Relaxed surfaces of Cu3VO4 (C2/c)

Miller indices refer to the conventional cell with roughly a = 9.7 Å, b = 4.5 Å, c = 9.7 Å, beta = 118.2°. A slab's termination, or an adsorbate's site, needn't be the most stable one. Unless it was free, the lattice is the bulk crystal's, which may come from another functional.

A (11-2) slab (36 Cu, 48 O and 12 V atoms), relaxed in r2SCAN+U:
96
Lattice="10.6279 0 0 -2.5602 10.5302 0 0 0 24.4615" pbc="T T F"
O 1.876 1.493 6.119
O -0.315 8.471 6.128
Cu -0.529 10.253 6.231
O 5.318 8.74 6.348
Cu 5.099 10.523 6.617
O 7.439 1.802 6.656
O 4.537 1.509 6.792
O 2.593 3.979 6.844
Cu 5.799 2.886 7.047
V 2.976 2.242 7.145
Cu 4.088 4.941 7.107
Cu 1.209 5.116 7.482
Cu 2.445 10.305 7.518
O 10.131 1.732 7.64
O 8.367 4.12 7.703
V -0.739 7.936 7.668
V 4.689 8.035 7.734
Cu 6.792 5.108 7.787
O -0.306 6.237 7.754
O 5.216 6.225 7.805
O 2.983 8.446 7.784
Cu 7.838 10.367 7.827
V 8.577 2.399 7.852
O 8.207 8.466 7.983
Cu 2.678 0.022 8.909
O 2.759 1.936 8.88
O 0.266 8.699 8.877
Cu 2.068 7.49 9.124
O 5.45 8.678 9.149
Cu 9.287 5.45 9.156
Cu 8.061 0.016 9.305
O 0.594 4.137 9.372
Cu 4.172 5.632 9.405
Cu 7.509 7.478 9.416
O 5.702 0.483 9.464
O 8.127 1.93 9.499
Cu 5.813 2.354 9.626
Cu 0.616 2.279 9.657
O 5.939 4.195 9.735
O 0.703 0.379 9.787
O 3.15 4.708 10.639
O 1.087 6.688 10.574
Cu 3.332 2.431 10.682
O 8.59 4.695 10.745
V 1.42 4.966 10.657
O 6.523 6.691 10.853
V 6.914 4.975 10.957
Cu -0.504 7.65 10.98
Cu 4.81 7.652 10.979
V 2.708 10.329 11.004
O 3.096 8.611 11.107
O 3.591 0.076 11.214
O 9.028 0.062 11.32
Cu 8.848 2.347 11.278
V -2.429 10.336 11.302
O -2.094 8.615 11.384
O 6.241 0.578 12.229
O 0.847 4.395 12.172
Cu 6.372 2.419 12.337
Cu 0.936 2.494 12.304
O 4.058 2.843 12.46
O 6.483 4.291 12.498
Cu 2.114 7.822 12.546
O 0.955 0.636 12.588
Cu 5.452 9.668 12.559
Cu 4.123 4.757 12.656
O 4.174 6.625 12.811
Cu 7.557 7.816 12.841
Cu 0.335 9.851 12.803
O 9.42 2.838 13.082
Cu -1.125 4.751 13.054
O -1.272 6.604 13.08
O 1.415 6.835 13.976
V 3.603 2.372 14.106
Cu 1.783 4.933 14.131
O 6.64 6.859 14.178
V 4.934 7.267 14.228
O -0.7 9.065 14.204
O 4.406 9.077 14.157
Cu 2.831 10.195 14.173
O 3.815 0.652 14.253
O 2.047 3.038 14.314
V -0.266 7.366 14.291
Cu 7.178 4.998 14.442
Cu -2.216 10.186 14.474
V 9.204 2.531 14.817
Cu 6.381 1.888 14.919
Cu 5.531 10.365 14.856
O 9.589 0.794 15.116
O 7.644 3.263 15.172
O 4.739 2.968 15.304
Cu 4.521 4.777 15.344
O 4.304 6.56 15.613
Cu -0.479 5.051 15.727
O -0.323 3.281 15.843
O -0.691 6.833 15.831

A (11-2) slab with CO added as an adsorbate (1 C, 36 Cu, 49 O and 12 V atoms), relaxed in r2SCAN+U with the first 24 atoms held:
98
Lattice="10.6279 0 0 -2.5602 10.5302 0 0 0 24.4615" pbc="T T F"
O 1.876 1.493 6.119
O -0.315 8.471 6.128
Cu -0.529 10.253 6.231
O 5.318 8.74 6.348
Cu 5.099 10.523 6.617
O 7.439 1.802 6.656
O 4.537 1.509 6.792
O 2.593 3.979 6.844
Cu 5.799 2.886 7.047
V 2.976 2.242 7.145
Cu 4.088 4.941 7.107
Cu 1.209 5.116 7.482
Cu 2.445 10.305 7.518
O 10.131 1.732 7.64
O 8.367 4.12 7.703
V -0.739 7.936 7.668
V 4.689 8.035 7.734
Cu 6.792 5.108 7.787
O -0.306 6.237 7.754
O 5.216 6.225 7.805
O 2.983 8.446 7.784
Cu 7.838 10.367 7.827
V 8.577 2.399 7.852
O 8.207 8.466 7.983
O 2.708 1.911 8.829
O 0.275 8.678 8.896
Cu 0.114 10.529 8.858
Cu 9.308 5.413 9.152
Cu 2.127 7.491 9.15
O 5.397 8.644 9.222
Cu 8.041 0.005 9.305
O 0.562 4.118 9.333
O 5.665 0.634 9.439
Cu 7.585 7.477 9.434
O 8.107 1.936 9.486
Cu 4.177 5.539 9.454
Cu 0.643 2.26 9.613
Cu 5.841 2.49 9.645
O 0.739 0.362 9.756
O 5.949 4.317 9.868
O 3.125 4.48 10.623
V 1.405 4.884 10.639
O 1.173 6.637 10.565
O 8.646 4.612 10.746
Cu 3.281 2.481 10.838
O 6.712 6.745 10.932
Cu -0.387 7.677 10.911
Cu 4.731 7.744 10.861
V 5.188 0.061 11.008
V 7.022 5.043 11.043
O 2.878 8.87 11.039
O 9.065 0.093 11.243
O 3.527 0.521 11.232
Cu 8.842 2.377 11.307
V -2.389 10.339 11.277
O -1.94 8.641 11.378
O 0.753 4.362 12.128
O 6.216 0.781 12.238
Cu 0.876 2.475 12.311
Cu 1.993 7.922 12.425
Cu 6.374 2.616 12.473
O 4.127 6.835 12.527
Cu 5.327 9.944 12.469
O 0.983 0.622 12.569
O 6.668 4.468 12.687
Cu 4.063 4.969 12.703
O 4.183 3.087 12.771
Cu 7.611 7.906 12.77
Cu 0.389 10.032 12.768
O 9.421 2.714 13.204
Cu 9.448 4.63 13.24
O -1.374 6.484 13.208
O 1.428 6.773 13.833
V 4.789 7.503 14.033
Cu 1.71 4.91 14.08
O 6.479 7.158 14.059
O -0.429 8.972 14.144
O 4.375 9.288 14.052
Cu 2.734 10.318 14.086
O 3.768 0.835 14.336
V 3.496 2.522 14.277
O 1.857 3.026 14.276
V -0.219 7.243 14.284
Cu 7.021 5.191 14.441
Cu -1.928 9.967 14.507
Cu 5.921 10.038 14.786
V 9.313 2.157 14.902
O 9.95 0.521 15.19
O 7.652 2.043 15.239
Cu 6.053 2.779 15.428
Cu 4.146 5.066 15.394
O 4.106 6.859 15.428
O 4.318 3.267 15.692
Cu -0.518 4.935 15.812
O -0.526 6.74 15.865
O -0.585 3.167 16.034
C 7.265 5.123 16.223
O 7.295 5.173 17.359

A (11-2) slab with CO added as an adsorbate (1 C, 36 Cu, 49 O and 12 V atoms), relaxed in r2SCAN+U with the first 24 atoms held:
98
Lattice="10.6279 0 0 -2.5602 10.5302 0 0 0 24.4615" pbc="T T F"
O 1.876 1.493 6.119
O -0.315 8.471 6.128
Cu -0.529 10.253 6.231
O 5.318 8.74 6.348
Cu 5.099 10.523 6.617
O 7.439 1.802 6.656
O 4.537 1.509 6.792
O 2.593 3.979 6.844
Cu 5.799 2.886 7.047
V 2.976 2.242 7.145
Cu 4.088 4.941 7.107
Cu 1.209 5.116 7.482
Cu 2.445 10.305 7.518
O 10.131 1.732 7.64
O 8.367 4.12 7.703
V -0.739 7.936 7.668
V 4.689 8.035 7.734
Cu 6.792 5.108 7.787
O -0.306 6.237 7.754
O 5.216 6.225 7.805
O 2.983 8.446 7.784
Cu 7.838 10.367 7.827
V 8.577 2.399 7.852
O 8.207 8.466 7.983
Cu 2.7 0.022 8.9
O 2.786 1.93 8.885
O 0.269 8.698 8.881
Cu 2.086 7.488 9.124
Cu 9.29 5.443 9.159
O 5.434 8.648 9.172
Cu 5.45 10.518 9.301
O 0.611 4.147 9.353
Cu 4.163 5.627 9.411
Cu 7.498 7.458 9.392
O 8.09 1.909 9.477
O 5.728 0.442 9.627
Cu 0.624 2.287 9.608
O 0.701 0.391 9.75
Cu 5.799 2.309 9.699
O 5.919 4.158 9.654
O 3.175 4.65 10.641
V 1.452 4.952 10.647
O 1.145 6.678 10.575
O 8.559 4.656 10.725
Cu 3.297 2.408 10.761
O 6.515 6.656 10.818
V 6.873 4.936 10.899
Cu -0.485 7.591 10.921
Cu 4.812 7.651 11.01
Cu 8.768 2.339 11.232
O 3.109 8.63 11.226
V -2.444 10.313 11.246
V 2.686 10.323 11.164
O 9.006 0.034 11.274
O 3.56 0.072 11.294
O -2.061 8.6 11.278
O 0.854 4.376 12.148
Cu 0.894 2.483 12.237
Cu 6.258 2.401 12.347
O 6.374 4.258 12.412
O 0.901 0.631 12.546
O 6.143 0.552 12.513
O 3.881 2.854 12.633
Cu 4.075 4.744 12.747
Cu 7.64 7.74 12.731
Cu 2.172 7.865 12.673
Cu 5.789 9.609 12.696
O 4.217 6.599 12.829
O -1.175 6.575 12.949
Cu 0.202 9.88 12.854
O 9.359 2.81 13.003
Cu -1.129 4.715 12.991
Cu 5.062 0.144 14.095
O 6.805 6.719 14.107
O 1.389 6.957 14.09
Cu 1.662 5.083 14.212
V 5.109 7.153 14.23
O 4.941 8.902 14.192
O -0.876 9.009 14.194
V 3.327 2.501 14.28
V -0.351 7.336 14.288
Cu 8.127 10.041 14.297
O 3.29 0.792 14.387
Cu 7.181 4.897 14.397
O 1.825 3.241 14.485
V 8.989 2.382 14.678
O 9.182 0.612 14.79
O 7.39 3.11 14.954
Cu 7.383 0 15.173
Cu 4.492 4.782 15.496
Cu 6.078 1.91 15.579
O 4.482 2.969 15.571
Cu -0.695 4.88 15.634
O 4.462 6.571 15.672
O -0.633 3.082 15.816
O -0.85 6.678 15.756
C 5.691 0.129 16.051
O 2.607 10.04 16.887

A (11-2) slab with CO added as an adsorbate (1 C, 36 Cu, 49 O and 12 V atoms), relaxed in r2SCAN+U with the first 24 atoms held:
98
Lattice="10.6279 0 0 -2.5602 10.5302 0 0 0 24.4615" pbc="T T F"
O 1.876 1.493 6.119
O -0.315 8.471 6.128
Cu -0.529 10.253 6.231
O 5.318 8.74 6.348
Cu 5.099 10.523 6.617
O 7.439 1.802 6.656
O 4.537 1.509 6.792
O 2.593 3.979 6.844
Cu 5.799 2.886 7.047
V 2.976 2.242 7.145
Cu 4.088 4.941 7.107
Cu 1.209 5.116 7.482
Cu 2.445 10.305 7.518
O 10.131 1.732 7.64
O 8.367 4.12 7.703
V -0.739 7.936 7.668
V 4.689 8.035 7.734
Cu 6.792 5.108 7.787
O -0.306 6.237 7.754
O 5.216 6.225 7.805
O 2.983 8.446 7.784
Cu 7.838 10.367 7.827
V 8.577 2.399 7.852
O 8.207 8.466 7.983
O 2.744 1.907 8.85
Cu 2.689 0.002 8.87
O 0.269 8.681 8.9
Cu 2.119 7.474 9.141
Cu -1.326 5.458 9.168
O 5.414 8.652 9.183
Cu 5.45 10.524 9.31
O 0.605 4.144 9.391
Cu 4.158 5.565 9.437
Cu 7.489 7.475 9.395
O 8.098 1.916 9.483
O 5.748 0.481 9.628
Cu 0.64 2.283 9.598
O 5.93 4.193 9.644
O 0.693 0.385 9.743
Cu 5.827 2.345 9.71
O 3.203 4.47 10.628
O 1.206 6.64 10.585
O 8.56 4.699 10.736
V 1.503 4.906 10.67
O 6.497 6.696 10.822
Cu 3.331 2.393 10.911
V 6.869 4.983 10.894
Cu -0.454 7.556 10.916
Cu 4.762 7.689 11.008
Cu 8.791 2.384 11.209
O 3.046 8.715 11.21
V -2.439 10.313 11.242
V 2.682 10.423 11.177
O 9.011 0.02 11.275
O 3.563 0.339 11.3
O -2.029 8.61 11.269
Cu 0.916 2.5 12.227
O 0.924 4.381 12.201
Cu 6.275 2.45 12.377
O 6.345 4.315 12.397
O 6.219 0.587 12.531
O 0.918 0.658 12.531
Cu 7.647 7.779 12.726
Cu 2.138 7.936 12.654
Cu 5.782 9.666 12.737
O 4.208 6.692 12.85
Cu 0.202 10.036 12.835
O 3.904 2.964 12.894
Cu 4.096 4.836 12.895
O -1.144 6.63 12.915
O 9.399 2.862 12.963
Cu -1.099 4.769 12.968
Cu 4.927 0.381 13.896
O 6.809 6.768 14.104
O 1.388 7.039 14.099
O -0.847 9.084 14.158
Cu 1.669 5.182 14.314
V 5.123 7.234 14.254
V -0.352 7.404 14.271
O 4.953 8.982 14.258
Cu 8.144 10.087 14.284
Cu 7.157 4.925 14.354
V 3.35 2.608 14.524
O 3.284 0.889 14.608
V 8.962 2.422 14.619
O 9.195 0.661 14.73
O 7.317 3.083 14.784
O 1.875 3.392 14.758
Cu 7.426 0.05 15.291
Cu -0.777 4.945 15.61
Cu 4.595 4.862 15.622
Cu 6.104 1.922 15.683
O -0.884 6.749 15.728
O 4.506 6.653 15.709
O -0.752 3.147 15.816
O 4.56 3.052 15.779
C 5.866 0.2 16.334
O 2.682 10.063 17.042

A (11-2) slab (36 Cu, 48 O and 12 V atoms), relaxed in r2SCAN+U with the first 24 atoms held:
96
Lattice="10.6279 0 0 -2.5602 10.5302 0 0 0 24.4615" pbc="T T F"
O 1.876 1.493 6.119
O -0.315 8.471 6.128
Cu -0.529 10.253 6.231
O 5.318 8.74 6.348
Cu 5.099 10.523 6.617
O 7.439 1.802 6.656
O 4.537 1.509 6.792
O 2.593 3.979 6.844
Cu 5.799 2.886 7.047
V 2.976 2.242 7.145
Cu 4.088 4.941 7.107
Cu 1.209 5.116 7.482
Cu 2.445 10.305 7.518
O 10.131 1.732 7.64
O 8.367 4.12 7.703
V -0.739 7.936 7.668
V 4.689 8.035 7.734
Cu 6.792 5.108 7.787
O -0.306 6.237 7.754
O 5.216 6.225 7.805
O 2.983 8.446 7.784
Cu 7.838 10.367 7.827
V 8.577 2.399 7.852
O 8.207 8.466 7.983
Cu 2.703 0.031 8.913
O 2.778 1.946 8.885
O 0.273 8.703 8.868
Cu 9.277 5.426 9.142
Cu 2.055 7.475 9.099
O 5.443 8.665 9.166
Cu 8.058 0.01 9.312
O 0.571 4.132 9.32
Cu 4.133 5.638 9.408
Cu 7.521 7.461 9.404
O 5.767 0.458 9.511
O 8.137 1.931 9.499
Cu 0.606 2.27 9.601
O 0.701 0.363 9.735
Cu 5.815 2.326 9.658
O 5.892 4.172 9.71
O 3.097 4.715 10.644
V 1.36 4.945 10.639
O 1.077 6.677 10.556
Cu 3.288 2.466 10.725
O 8.549 4.626 10.7
O 6.548 6.657 10.824
V 6.891 4.943 10.911
Cu -0.509 7.622 10.942
Cu 4.857 7.661 10.988
V 2.716 10.302 11.03
O 3.588 0.1 11.136
O 3.108 8.604 11.073
O 9.047 0.093 11.329
Cu 8.818 2.344 11.328
V -2.41 10.334 11.263
O -2.053 8.61 11.379
O 0.703 4.362 12.109
Cu 0.833 2.484 12.238
O 6.252 0.529 12.328
Cu 6.359 2.37 12.41
O 1.027 0.643 12.485
O 6.422 4.209 12.469
Cu 2.176 7.752 12.486
O 3.794 2.945 12.579
Cu 3.984 4.848 12.725
Cu 0.382 9.809 12.688
Cu 5.668 9.763 12.723
O 4.287 6.707 12.822
Cu 7.674 7.948 12.926
O -1.26 6.509 13.106
O 9.202 2.784 13.225
Cu 9.365 4.662 13.222
Cu 5.062 0.454 13.81
Cu 6.905 5.383 13.821
O 1.477 6.797 13.945
Cu 1.647 4.945 14.146
V 3.247 2.532 14.212
O -0.456 8.949 14.152
O 4.688 9.127 14.194
O 1.646 3.086 14.348
V -0.204 7.229 14.305
V 4.991 7.396 14.284
O 3.355 0.846 14.414
O 6.746 7.152 14.372
Cu -1.918 10.019 14.455
O 9.972 0.645 14.926
V 9.29 2.178 14.915
Cu 7.287 0.221 14.988
Cu 5.963 2.592 15.325
Cu 4.216 5.008 15.428
O 7.614 1.931 15.533
O 4.269 3.201 15.528
O 4.28 6.786 15.676
Cu -0.579 4.912 15.825
O -0.615 6.71 15.85
O -0.602 3.147 16.078

A (11-2) slab with H2O added as an adsorbate (36 Cu, 2 H, 49 O and 12 V atoms), relaxed in r2SCAN+U with the first 24 atoms held:
99
Lattice="10.6279 0 0 -2.5602 10.5302 0 0 0 24.4615" pbc="T T F"
O 1.876 1.493 6.119
O -0.315 8.471 6.128
Cu -0.529 10.253 6.231
O 5.318 8.74 6.348
Cu 5.099 10.523 6.617
O 7.439 1.802 6.656
O 4.537 1.509 6.792
O 2.593 3.979 6.844
Cu 5.799 2.886 7.047
V 2.976 2.242 7.145
Cu 4.088 4.941 7.107
Cu 1.209 5.116 7.482
Cu 2.445 10.305 7.518
O 10.131 1.732 7.64
O 8.367 4.12 7.703
V -0.739 7.936 7.668
V 4.689 8.035 7.734
Cu 6.792 5.108 7.787
O -0.306 6.237 7.754
O 5.216 6.225 7.805
O 2.983 8.446 7.784
Cu 7.838 10.367 7.827
V 8.577 2.399 7.852
O 8.207 8.466 7.983
Cu 2.709 0.021 8.908
O 2.754 1.935 8.871
O 0.267 8.692 8.887
Cu 2.089 7.484 9.115
Cu 9.287 5.428 9.159
O 5.448 8.653 9.16
Cu 8.005 0.007 9.308
O 0.599 4.143 9.338
Cu 4.165 5.606 9.411
Cu 7.498 7.449 9.391
O 8.139 1.943 9.499
Cu 0.614 2.272 9.578
O 0.664 0.362 9.736
O 5.853 0.447 9.679
Cu 5.859 2.309 9.748
O 5.916 4.156 9.669
O 3.181 4.6 10.622
V 1.464 4.954 10.612
O 1.154 6.687 10.563
O 8.545 4.644 10.732
Cu 3.261 2.387 10.823
O 6.513 6.641 10.827
V 6.862 4.913 10.925
Cu -0.497 7.616 10.897
Cu 4.813 7.653 10.979
O 3.556 0.199 11.088
O 3.144 8.665 11.229
V -2.492 10.297 11.229
V 2.698 10.362 11.192
O 8.952 0.037 11.274
Cu 8.849 2.391 11.276
O 8.522 8.585 11.313
O 0.863 4.405 12.112
Cu 0.855 2.496 12.178
O 6.366 4.223 12.441
O 0.913 0.632 12.465
Cu 6.216 2.379 12.476
Cu 0.276 9.821 12.537
O 6.019 0.549 12.633
Cu 2.201 7.826 12.621
Cu 5.624 9.612 12.627
Cu 7.622 7.563 12.706
O 3.694 2.902 12.753
Cu 3.976 4.765 12.809
O 4.236 6.611 12.848
O -1.131 6.578 12.907
O 9.486 2.845 13.082
Cu -1.072 4.727 13.054
O -0.569 9.051 14.024
Cu 4.734 0.215 14.063
O 6.82 6.529 14.111
O 1.46 6.963 14.115
Cu 1.608 5.097 14.247
V 5.183 7.113 14.228
V -0.278 7.361 14.223
O 5.088 8.906 14.285
V 3.062 2.552 14.374
Cu 7.314 4.677 14.375
O 2.962 0.874 14.535
O 1.518 3.252 14.507
Cu -1.721 10.46 14.545
V 9.27 2.506 14.843
O 7.528 2.743 14.916
Cu 6.365 10.082 14.865
O 10.009 0.937 15.187
Cu 5.795 2.781 15.337
H 3.656 9.209 15.32
Cu 4.188 4.88 15.584
O 2.801 9.567 15.633
Cu -0.89 5.16 15.737
O 4.459 6.649 15.682
O -0.881 6.952 15.742
O 4.065 3.072 15.781
H 2.255 8.79 15.815
O -0.784 3.435 16.123

A (11-2) slab with H2O added as an adsorbate (36 Cu, 2 H, 49 O and 12 V atoms), relaxed in r2SCAN+U with the first 24 atoms held:
99
Lattice="10.6279 0 0 -2.5602 10.5302 0 0 0 24.4615" pbc="T T F"
O 1.876 1.493 6.119
O -0.315 8.471 6.128
Cu -0.529 10.253 6.231
O 5.318 8.74 6.348
Cu 5.099 10.523 6.617
O 7.439 1.802 6.656
O 4.537 1.509 6.792
O 2.593 3.979 6.844
Cu 5.799 2.886 7.047
V 2.976 2.242 7.145
Cu 4.088 4.941 7.107
Cu 1.209 5.116 7.482
Cu 2.445 10.305 7.518
O 10.131 1.732 7.64
O 8.367 4.12 7.703
V -0.739 7.936 7.668
V 4.689 8.035 7.734
Cu 6.792 5.108 7.787
O -0.306 6.237 7.754
O 5.216 6.225 7.805
O 2.983 8.446 7.784
Cu 7.838 10.367 7.827
V 8.577 2.399 7.852
O 8.207 8.466 7.983
O 2.714 1.903 8.825
O 0.264 8.665 8.922
Cu 0.122 10.524 8.861
Cu 2.144 7.452 9.146
O 5.459 8.687 9.13
Cu 9.296 5.46 9.18
Cu 8.042 0.034 9.296
Cu 4.151 5.526 9.449
Cu 7.451 7.482 9.39
O 5.762 0.472 9.487
O 8.132 1.962 9.507
O 0.589 4.165 9.505
Cu 0.655 2.307 9.631
Cu 5.837 2.349 9.648
O 0.705 0.404 9.721
O 5.936 4.198 9.674
O 3.224 4.392 10.644
O 1.258 6.637 10.616
V 1.549 4.906 10.744
O 8.533 4.758 10.776
O 6.433 6.695 10.825
V 6.837 4.979 10.945
Cu -0.41 7.594 10.919
Cu 3.403 2.42 10.995
Cu 4.737 7.636 10.973
V 2.745 10.427 11.059
O 9.013 0.051 11.221
O 3.639 0.434 11.227
O -2.037 8.635 11.242
O 3.122 8.693 11.176
V -2.441 10.336 11.214
Cu 8.841 2.437 11.269
O 6.324 0.614 12.249
Cu 6.293 2.439 12.324
Cu 0.946 2.56 12.286
O 1.047 4.45 12.37
O 0.896 0.71 12.476
O 6.338 4.282 12.458
Cu 5.629 9.576 12.505
Cu 7.651 7.719 12.645
Cu 2.179 8.021 12.649
Cu 0.334 10.045 12.647
O -1.07 6.773 12.882
Cu -1.128 4.9 13.015
O 4.156 6.468 12.99
O 3.729 2.797 13.107
O 9.373 2.991 13.069
Cu 4.001 4.637 13.149
O 6.834 6.723 14.018
Cu 1.582 5.15 14.107
O 1.405 7.202 14.116
O 4.812 8.927 14.117
O -0.575 9.336 14.11
V -0.295 7.623 14.234
V 5.153 7.123 14.252
Cu 3.21 9.88 14.32
Cu 7.182 4.894 14.423
Cu 0.659 0.18 14.559
V 3.571 2.112 14.734
V 9.105 2.661 14.801
Cu 5.852 10.305 14.804
O 4.693 0.733 14.85
Cu 6.256 1.755 14.934
O 2.016 1.625 14.975
O 9.65 1.025 15.137
O 7.431 3.123 15.12
Cu -1.013 5.337 15.634
Cu 4.643 4.853 15.728
O -0.979 7.132 15.696
O 4.743 6.645 15.805
O -0.643 3.586 15.917
O 4.021 3.184 16.029
O 1.747 4.597 16.016
H 0.969 4.02 16.179
H 2.524 4.021 16.199

A (11-2) slab with H2O added as an adsorbate (36 Cu, 2 H, 49 O and 12 V atoms), relaxed in r2SCAN+U with the first 24 atoms held:
99
Lattice="10.6279 0 0 -2.5602 10.5302 0 0 0 24.4615" pbc="T T F"
O 1.876 1.493 6.119
O -0.315 8.471 6.128
Cu -0.529 10.253 6.231
O 5.318 8.74 6.348
Cu 5.099 10.523 6.617
O 7.439 1.802 6.656
O 4.537 1.509 6.792
O 2.593 3.979 6.844
Cu 5.799 2.886 7.047
V 2.976 2.242 7.145
Cu 4.088 4.941 7.107
Cu 1.209 5.116 7.482
Cu 2.445 10.305 7.518
O 10.131 1.732 7.64
O 8.367 4.12 7.703
V -0.739 7.936 7.668
V 4.689 8.035 7.734
Cu 6.792 5.108 7.787
O -0.306 6.237 7.754
O 5.216 6.225 7.805
O 2.983 8.446 7.784
Cu 7.838 10.367 7.827
V 8.577 2.399 7.852
O 8.207 8.466 7.983
O 2.706 1.927 8.829
Cu 2.651 0.016 8.859
O 0.26 8.696 8.899
Cu -1.272 5.331 9.16
Cu 2.125 7.543 9.187
O 5.406 8.624 9.253
Cu 5.457 10.496 9.3
O 5.554 0.672 9.432
O 7.984 1.87 9.392
O 0.62 4.168 9.367
Cu 4.228 5.543 9.478
Cu 7.685 7.465 9.459
Cu 5.813 2.522 9.634
Cu 0.696 2.317 9.661
O 0.767 0.431 9.821
O 5.991 4.339 9.926
O 1.158 6.699 10.599
O 3.144 4.54 10.672
V 1.423 4.955 10.692
O 8.751 4.386 10.753
Cu 3.299 2.555 10.876
Cu -0.38 7.792 10.949
Cu 4.726 7.794 10.851
V 5.149 0.126 11.026
O 6.975 6.687 10.984
O 2.798 8.936 11.047
Cu 9.042 2.454 11.126
V 7.155 4.974 11.075
O 9.119 0.452 11.345
O 3.513 0.618 11.32
O -1.924 8.784 11.433
V -2.361 10.497 11.372
O 6.253 0.819 12.209
O 0.763 4.453 12.181
Cu 0.833 2.577 12.454
Cu 6.46 2.629 12.531
O 4.224 6.936 12.505
Cu 1.989 8.035 12.487
Cu 5.437 10.142 12.534
O 1.017 0.725 12.687
O 6.782 4.469 12.719
Cu 4.182 5.064 12.691
O 4.329 3.174 12.768
Cu 7.624 7.997 12.754
Cu 0.38 10.13 12.888
O -1.293 6.57 13.293
Cu -1.101 4.729 13.513
O 9.599 2.874 13.714
O 1.478 6.909 13.911
V 4.869 7.608 14.03
Cu 1.821 5.041 14.097
O 6.549 7.308 14.097
O 4.489 9.411 14.082
Cu 2.838 10.403 14.125
O 3.868 0.909 14.346
V 3.652 2.611 14.271
O 2.033 3.16 14.263
O -0.476 9.06 14.258
Cu 7.041 5.211 14.427
V -0.179 7.342 14.372
Cu -1.929 10.113 14.7
Cu 5.947 10.239 14.897
V 9.581 2.38 15.383
Cu 4.361 5.139 15.378
O 4.177 6.927 15.399
O 9.952 0.627 15.49
Cu 6.304 2.969 15.615
O 4.525 3.332 15.656
O 8.011 2.662 16.007
Cu -0.047 5.013 15.997
O -0.512 6.779 15.957
O 0.043 3.251 16.344
O 7.59 5.637 16.267
H 8.383 6.222 16.252
H 7.889 4.805 16.67

A (11-2) slab (36 Cu, 48 O and 12 V atoms), relaxed in r2SCAN+U with the first 24 atoms held:
96
Lattice="10.6279 0 0 -2.5602 10.5302 0 0 0 24.4615" pbc="T T F"
O 1.876 1.493 6.119
O -0.315 8.471 6.128
Cu -0.529 10.253 6.231
O 5.318 8.74 6.348
Cu 5.099 10.523 6.617
O 7.439 1.802 6.656
O 4.537 1.509 6.792
O 2.593 3.979 6.844
Cu 5.799 2.886 7.047
V 2.976 2.242 7.145
Cu 4.088 4.941 7.107
Cu 1.209 5.116 7.482
Cu 2.445 10.305 7.518
O 10.131 1.732 7.64
O 8.367 4.12 7.703
V -0.739 7.936 7.668
V 4.689 8.035 7.734
Cu 6.792 5.108 7.787
O -0.306 6.237 7.754
O 5.216 6.225 7.805
O 2.983 8.446 7.784
Cu 7.838 10.367 7.827
V 8.577 2.399 7.852
O 8.207 8.466 7.983
Cu 2.645 0.019 8.847
O 2.702 1.926 8.822
O 0.257 8.702 8.897
Cu -1.248 5.337 9.142
Cu 2.115 7.561 9.192
O 5.402 8.619 9.262
Cu 5.465 10.489 9.302
O 5.509 0.7 9.428
O 7.975 1.859 9.387
O 0.673 4.169 9.373
Cu 4.247 5.547 9.493
Cu 7.707 7.477 9.492
Cu 5.804 2.54 9.638
Cu 0.739 2.318 9.684
O 0.789 0.427 9.846
O 6.016 4.353 9.925
O 1.131 6.709 10.587
O 8.797 4.367 10.689
O 3.178 4.586 10.738
V 1.439 4.978 10.706
Cu 4.717 7.837 10.87
V 5.105 0.152 11.018
Cu 3.304 2.624 10.955
O 7.029 6.665 11.025
Cu -0.413 7.79 10.959
O 2.712 8.959 11.013
Cu 9.089 2.443 11.088
V 7.216 4.952 11.061
O 9.132 0.445 11.334
O 3.504 0.719 11.38
V -2.345 10.505 11.398
O -1.933 8.792 11.505
O 6.245 0.777 12.202
O 0.76 4.505 12.188
Cu 0.808 2.63 12.473
Cu 6.49 2.575 12.468
O 4.218 7.048 12.545
Cu 1.926 8.094 12.475
Cu 5.453 10.178 12.553
O 1.008 0.777 12.702
O 6.988 4.342 12.698
Cu 4.205 5.178 12.739
O 4.406 3.299 12.874
Cu 7.644 8.005 12.88
Cu 0.378 10.25 12.955
O -1.37 6.654 13.426
Cu -1.153 4.824 13.605
O 9.64 2.966 13.696
O 1.44 6.973 13.894
Cu 1.759 5.111 14.116
V 4.826 7.717 14.092
O 4.486 9.511 14.116
Cu 2.834 10.51 14.143
Cu 6.558 5.447 14.159
V 3.67 2.748 14.35
O 2.038 3.246 14.287
O 6.522 7.356 14.252
O -0.47 9.174 14.313
O 3.904 1.053 14.428
V -0.187 7.446 14.443
Cu -1.926 10.215 14.769
Cu 5.948 10.34 14.92
V 9.53 2.492 15.367
Cu 4.261 5.321 15.443
O 4.043 7.109 15.443
O 9.942 0.745 15.512
Cu 6.257 3.301 15.69
O 7.917 2.729 15.849
O 4.465 3.533 15.766
O -0.364 6.945 16.038
Cu -0.173 5.15 16.087
O -0.076 3.384 16.378
